Relaxed point defects in Lu2C3N6 (R-3c)

Each is one defect in a periodic cell, named by the atoms that it adds and removes. Nearby atoms may have rearranged, and its site needn't be the most stable one. Unless it was free, the lattice is the bulk crystal's, which may come from another functional.

One interstitial He atom (C6HeLu4N12), relaxed in r2SCAN with the lattice free:
23
Lattice="3.1553 5.4652 0 0 -10.9303 0 0 -18.2172 -9.817" pbc="T T T"
Lu 0.051 -25.441 -9.805
N 0.589 -23.596 -8.567
N 1.339 -20.432 -8.567
N 1.379 -15.899 -8.567
C 1.003 -20.2 -7.416
C 1.346 -16.306 -7.416
C 0.958 -12.491 -7.416
N 0.643 -20.005 -6.266
N 1.358 -16.716 -6.266
N 1.307 -12.276 -6.266
Lu 0.051 -18.154 -5.055
Lu 0.051 -10.867 -4.887
N 1.947 -11.284 -3.674
N 1.897 -6.836 -3.674
N 2.619 -3.552 -3.674
C 2.293 -11.068 -2.523
C 1.911 -7.244 -2.523
C 2.258 -3.36 -2.523
N 1.881 -7.651 -1.372
N 1.921 -3.13 -1.372
N 2.661 0.04 -1.372
Lu 0.051 -3.58 -0.137
He 0.051 -10.867 -0.019

O in place of one N atom (C18Lu12N35O, charge +1), loosely relaxed in r2SCAN:
66
Lattice="-3.1351 -1.81 -9.8192 -9.4052 -5.4301 0 -9.4052 5.4301 0" pbc="T T T"
Lu -6.379 -0.007 -9.804
Lu -9.447 1.833 -9.777
Lu -6.283 -3.618 -9.731
Lu -12.498 -3.539 -9.653
N -14.416 -4.046 -8.574
N -18.207 -1.776 -8.565
N -11.244 -5.037 -8.528
N -8.175 -4.009 -8.513
N -5.724 -1.783 -8.496
N -11.902 -1.741 -8.522
N -14.387 0.385 -8.53
N -8.184 0.392 -8.51
N -11.306 1.443 -8.54
C -11.267 -5.437 -7.371
C -14.727 -3.84 -7.401
C -17.857 -1.627 -7.404
C -11.566 -1.577 -7.355
C -14.392 -0.004 -7.37
C -11.609 1.631 -7.368
C -8.489 -3.807 -7.349
C -5.357 -1.623 -7.337
C -8.177 0.025 -7.342
N -11.244 -5.835 -6.215
N -15.057 -3.672 -6.237
N -8.828 -3.644 -6.178
N -17.528 -1.441 -6.238
N -11.253 -1.377 -6.193
N -5.017 -1.419 -6.182
N -14.356 -0.399 -6.211
N -8.125 -0.344 -6.178
N -11.931 1.782 -6.197
Lu -15.642 -1.829 -5.002
Lu -9.372 -1.782 -5.009
Lu -12.524 3.611 -4.978
Lu -18.767 -0.078 -4.911
Lu -12.539 0.004 -4.828
Lu -6.243 0.001 -4.819
N -16.907 -0.398 -3.658
N -10.017 -3.648 -3.557
N -13.818 -1.441 -3.611
N -7.551 -1.45 -3.622
N -10.671 -0.486 -3.58
N -4.362 -0.394 -3.61
N -13.12 1.833 -3.605
N -6.85 1.836 -3.635
N -10.669 4.019 -3.621
C -7.577 -1.832 -2.461
C -16.601 -0.183 -2.492
C -4.026 -0.169 -2.456
C -13.478 2.024 -2.451
C -7.208 2.012 -2.477
C -10.669 3.635 -2.459
C -10.345 -3.467 -2.434
C -13.802 -1.818 -2.448
C -10.36 -0.241 -2.421
O -10.664 -3.246 -1.281
N -13.82 -2.195 -1.281
N -7.654 -2.227 -1.303
N -16.28 -0.001 -1.324
N -10.033 -0.045 -1.257
N -3.661 0.017 -1.301
N -7.544 2.224 -1.32
N -13.817 2.255 -1.298
N -10.713 3.255 -1.296
Lu -6.278 -3.607 -0.09
Lu -9.41 1.844 -0.085

O in place of one N atom (C18Lu12N35O, charge -1), loosely relaxed in r2SCAN:
66
Lattice="-3.1351 -1.81 -9.8192 -9.4052 -5.4301 0 -9.4052 5.4301 0" pbc="T T T"
Lu -12.518 -3.7 -9.764
Lu -15.642 1.82 -9.711
Lu -9.317 1.775 -9.712
N -5.614 -1.768 -8.555
N -8.026 0.328 -8.557
N -11.135 -4.984 -8.455
N -8.079 -4.058 -8.45
N -14.489 -3.834 -8.519
N -18.187 -1.809 -8.481
N -11.902 -1.754 -8.513
N -14.332 0.387 -8.507
N -11.234 1.413 -8.497
C -14.819 -3.708 -7.358
C -11.585 -1.575 -7.352
C -5.298 -1.577 -7.393
C -8.092 -0.055 -7.404
C -11.21 -5.419 -7.319
C -8.402 -3.84 -7.289
C -17.877 -1.625 -7.314
C -14.391 0 -7.347
C -11.593 1.624 -7.346
N -11.239 -5.854 -6.172
N -15.168 -3.614 -6.175
N -11.283 -1.364 -6.18
N -5.002 -1.36 -6.22
N -14.41 -0.38 -6.184
N -8.117 -0.442 -6.232
N -11.972 1.796 -6.193
N -8.751 -3.661 -6.128
N -17.588 -1.401 -6.145
Lu -9.417 -1.786 -4.993
Lu -3.164 -1.807 -4.962
Lu -15.682 -1.801 -4.94
Lu -6.305 0 -4.865
Lu -9.434 -5.445 -4.806
Lu -12.553 0.01 -4.827
N -10.459 -3.582 -3.827
N -7.599 -1.458 -3.611
N -13.865 -1.366 -3.596
N -4.46 -0.461 -3.591
N -16.979 -0.376 -3.553
N -10.643 -0.357 -3.616
N -13.135 1.84 -3.587
N -6.881 1.827 -3.598
N -10.698 3.971 -3.597
C -11.397 -3.571 -3.098
C -7.496 -1.806 -2.436
C -13.787 -1.734 -2.429
C -4.129 -0.263 -2.426
C -16.613 -0.183 -2.398
C -10.309 -0.18 -2.449
C -13.443 1.984 -2.411
C -7.18 1.998 -2.424
C -10.666 3.597 -2.432
N -13.745 -2.1 -1.266
N -7.424 -2.146 -1.266
N -3.776 -0.096 -1.269
N -16.22 -0.028 -1.25
N -9.953 -0.029 -1.29
N -7.466 2.207 -1.252
N -10.672 3.22 -1.268
N -13.729 2.16 -1.234
O -10.359 -3.397 -0.839
Lu -12.286 -3.616 -0.278
Lu -15.632 1.809 -0.034
Lu -9.358 1.804 -0.044

O in place of one N atom (C18Lu12N35O, atomic moments summing to 0.6 μB), loosely relaxed in r2SCAN:
66
Lattice="-3.1351 -1.81 -9.8192 -9.4052 -5.4301 0 -9.4052 5.4301 0" pbc="T T T"
Lu -12.517 -3.59 -9.745
Lu -15.684 1.797 -9.73
Lu -9.376 1.796 -9.728
N -14.409 -4.035 -8.552
N -5.633 -1.786 -8.55
N -11.255 -5.044 -8.518
N -8.142 -4.029 -8.488
N -18.216 -1.797 -8.503
N -11.922 -1.782 -8.514
N -14.366 0.383 -8.522
N -8.078 0.356 -8.528
N -11.259 1.408 -8.508
C -14.743 -3.813 -7.392
C -5.306 -1.606 -7.383
C -14.399 0.002 -7.359
C -8.121 -0.024 -7.363
C -11.278 -5.415 -7.35
C -8.464 -3.813 -7.325
C -17.889 -1.607 -7.338
C -11.589 -1.616 -7.346
C -11.59 1.618 -7.348
N -11.262 -5.789 -6.184
N -15.098 -3.628 -6.235
N -8.805 -3.634 -6.163
N -17.582 -1.38 -6.175
N -11.28 -1.411 -6.18
N -5.001 -1.39 -6.218
N -14.391 -0.378 -6.196
N -8.123 -0.4 -6.198
N -11.943 1.791 -6.189
Lu -15.687 -1.796 -4.984
Lu -3.133 -1.807 -4.972
Lu -9.406 -1.811 -4.923
Lu -6.267 0.004 -4.857
Lu -9.428 -5.398 -4.783
Lu -12.547 0.002 -4.829
N -13.836 -1.43 -3.615
N -7.532 -1.402 -3.591
N -16.925 -0.404 -3.593
N -10.67 -0.384 -3.594
N -4.401 -0.411 -3.609
N -13.153 1.835 -3.61
N -6.859 1.836 -3.626
N -10.695 3.968 -3.609
N -9.956 -3.546 -3.516
C -10.612 -3.707 -2.462
C -13.806 -1.815 -2.455
C -7.193 2.008 -2.46
C -7.523 -1.802 -2.435
C -16.6 -0.198 -2.432
C -10.338 -0.178 -2.435
C -4.103 -0.213 -2.439
C -13.483 1.997 -2.442
C -10.677 3.605 -2.44
O -10.659 -3.111 -1.291
N -13.815 -2.2 -1.292
N -7.549 -2.198 -1.276
N -3.784 -0.05 -1.267
N -16.254 -0.03 -1.269
N -9.985 -0.005 -1.275
N -13.793 2.194 -1.274
N -7.508 2.217 -1.296
N -10.698 3.243 -1.271
Lu -12.542 -3.631 -0.089
Lu -9.383 1.824 -0.057
Lu -15.664 1.806 -0.042

O in place of one N atom (C18Lu12N35O, charge +1), relaxed in HSE06:
66
Lattice="-3.1351 -1.81 -9.8192 -9.4052 -5.4301 0 -9.4052 5.4301 0" pbc="T T T"
Lu -6.384 -0.005 -9.806
Lu -9.445 1.838 -9.77
Lu -6.279 -3.616 -9.734
Lu -12.495 -3.533 -9.651
N -14.415 -4.051 -8.565
N -18.213 -1.775 -8.556
N -11.256 -5.047 -8.529
N -8.177 -4.006 -8.51
N -5.727 -1.776 -8.495
N -11.914 -1.737 -8.514
N -14.392 0.389 -8.526
N -8.182 0.394 -8.511
N -11.309 1.439 -8.536
C -11.269 -5.444 -7.376
C -14.725 -3.844 -7.396
C -8.491 -3.809 -7.351
C -17.86 -1.629 -7.401
C -11.576 -1.577 -7.352
C -14.392 -0.001 -7.37
C -11.611 1.626 -7.368
C -5.361 -1.621 -7.341
C -8.172 0.027 -7.348
N -11.24 -5.84 -6.225
N -15.052 -3.673 -6.238
N -8.828 -3.647 -6.185
N -17.528 -1.446 -6.24
N -11.261 -1.387 -6.194
N -5.02 -1.424 -6.189
N -14.351 -0.397 -6.217
N -8.118 -0.344 -6.19
N -11.931 1.778 -6.202
Lu -15.638 -1.831 -5.003
Lu -9.367 -1.781 -5.014
Lu -12.525 3.603 -4.978
Lu -18.767 -0.083 -4.911
Lu -12.535 0.009 -4.819
Lu -6.244 -0.003 -4.817
N -16.904 -0.398 -3.655
N -10.015 -3.649 -3.554
N -7.553 -1.452 -3.611
N -13.819 -1.444 -3.601
N -10.657 -0.483 -3.581
N -4.36 -0.393 -3.604
N -13.111 1.833 -3.6
N -6.851 1.836 -3.625
N -10.672 4.02 -3.614
C -7.579 -1.832 -2.454
C -16.598 -0.186 -2.494
C -4.024 -0.168 -2.455
C -13.475 2.029 -2.454
C -7.209 2.015 -2.473
C -10.67 3.638 -2.455
C -10.346 -3.464 -2.44
C -13.805 -1.818 -2.442
C -10.348 -0.239 -2.426
O -10.67 -3.239 -1.293
N -13.824 -2.193 -1.28
N -7.653 -2.224 -1.3
N -16.278 -0.007 -1.331
N -10.023 -0.044 -1.267
N -3.661 0.02 -1.304
N -7.545 2.228 -1.32
N -13.821 2.264 -1.308
N -10.71 3.262 -1.297
Lu -6.28 -3.614 -0.093
Lu -9.42 1.846 -0.087

O in place of one N atom (C18Lu12N35O, atomic moments summing to 0.6 μB), loosely relaxed in HSE06:
66
Lattice="-3.1351 -1.81 -9.8192 -9.4052 -5.4301 0 -9.4052 5.4301 0" pbc="T T T"
Lu -12.523 -3.602 -9.75
Lu -15.682 1.802 -9.733
Lu -9.387 1.807 -9.731
N -11.256 -5.047 -8.508
N -14.412 -4.037 -8.543
N -8.147 -4.029 -8.486
N -18.225 -1.795 -8.496
N -11.937 -1.793 -8.507
N -5.655 -1.791 -8.53
N -14.374 0.38 -8.517
N -8.088 0.364 -8.52
N -11.267 1.398 -8.507
C -14.744 -3.816 -7.388
C -5.323 -1.612 -7.37
C -14.402 0 -7.358
C -8.121 -0.013 -7.358
C -11.6 1.612 -7.354
C -11.274 -5.414 -7.343
C -8.474 -3.815 -7.329
C -17.893 -1.606 -7.337
C -11.601 -1.624 -7.345
N -11.255 -5.782 -6.181
N -15.096 -3.631 -6.236
N -8.819 -3.636 -6.173
N -17.579 -1.382 -6.181
N -11.287 -1.417 -6.186
N -5.011 -1.398 -6.212
N -14.39 -0.379 -6.2
N -8.115 -0.386 -6.199
N -11.954 1.789 -6.201
Lu -15.687 -1.798 -4.986
Lu -3.135 -1.806 -4.98
Lu -9.405 -1.807 -4.935
Lu -9.425 -5.404 -4.773
Lu -12.552 0.007 -4.83
Lu -6.262 0.009 -4.837
N -13.84 -1.422 -3.605
N -7.541 -1.403 -3.593
N -16.923 -0.396 -3.59
N -10.667 -0.362 -3.607
N -4.38 -0.393 -3.608
N -13.156 1.841 -3.61
N -6.852 1.841 -3.611
N -10.693 3.95 -3.62
N -9.933 -3.531 -3.509
C -7.192 2.013 -2.452
C -10.679 3.597 -2.453
C -10.467 -3.798 -2.416
C -13.809 -1.807 -2.449
C -7.534 -1.803 -2.442
C -16.601 -0.191 -2.432
C -10.339 -0.172 -2.449
C -4.074 -0.195 -2.445
C -13.488 2.01 -2.448
O -10.663 -3.144 -1.294
N -13.816 -2.191 -1.291
N -7.563 -2.199 -1.288
N -16.257 -0.022 -1.274
N -9.989 -0.013 -1.291
N -3.75 -0.03 -1.28
N -13.801 2.213 -1.287
N -7.512 2.221 -1.294
N -10.702 3.24 -1.287
Lu -12.543 -3.633 -0.08
Lu -9.395 1.817 -0.067
Lu -15.674 1.809 -0.048

O in place of one N atom (C18Lu12N35O, charge -1), relaxed in HSE06:
66
Lattice="-3.1351 -1.81 -9.8192 -9.4052 -5.4301 0 -9.4052 5.4301 0" pbc="T T T"
Lu -12.54 -3.709 -9.769
Lu -15.639 1.818 -9.71
Lu -9.328 1.782 -9.706
N -11.151 -5.015 -8.466
N -8.084 -4.061 -8.462
N -14.481 -3.834 -8.48
N -18.18 -1.803 -8.483
N -11.904 -1.763 -8.512
N -5.628 -1.78 -8.52
N -14.335 0.375 -8.501
N -8.042 0.352 -8.534
N -11.238 1.404 -8.493
C -11.586 -1.577 -7.357
C -5.307 -1.587 -7.365
C -8.093 -0.029 -7.386
C -11.217 -5.439 -7.331
C -8.404 -3.841 -7.306
C -14.794 -3.713 -7.321
C -17.867 -1.623 -7.321
C -14.386 -0.008 -7.345
C -11.598 1.618 -7.348
N -11.237 -5.863 -6.185
N -17.576 -1.403 -6.156
N -11.283 -1.359 -6.191
N -5.005 -1.368 -6.2
N -14.399 -0.385 -6.186
N -8.106 -0.415 -6.22
N -11.978 1.794 -6.201
N -8.748 -3.658 -6.15
N -15.127 -3.62 -6.138
Lu -9.41 -1.776 -5.006
Lu -3.156 -1.805 -4.961
Lu -15.68 -1.8 -4.936
Lu -18.827 -0.018 -4.816
Lu -12.539 0.004 -4.824
Lu -6.29 -0.001 -4.835
N -10.442 -3.59 -3.87
N -7.599 -1.461 -3.609
N -13.872 -1.351 -3.582
N -4.449 -0.464 -3.57
N -16.973 -0.369 -3.554
N -10.638 -0.353 -3.622
N -13.125 1.837 -3.585
N -6.874 1.834 -3.581
N -10.696 3.976 -3.594
C -11.43 -3.583 -3.221
C -10.303 -0.177 -2.461
C -7.501 -1.815 -2.441
C -13.795 -1.735 -2.425
C -4.116 -0.255 -2.413
C -16.613 -0.183 -2.402
C -13.437 1.987 -2.416
C -7.179 2.004 -2.414
C -10.664 3.604 -2.432
N -7.432 -2.158 -1.278
N -13.761 -2.112 -1.27
N -3.766 -0.081 -1.261
N -16.224 -0.035 -1.257
N -9.947 -0.025 -1.307
N -10.67 3.227 -1.274
N -13.73 2.17 -1.247
N -7.47 2.21 -1.248
O -10.423 -3.363 -0.859
Lu -12.306 -3.606 -0.224
Lu -9.362 1.794 -0.055
Lu -15.632 1.806 -0.046
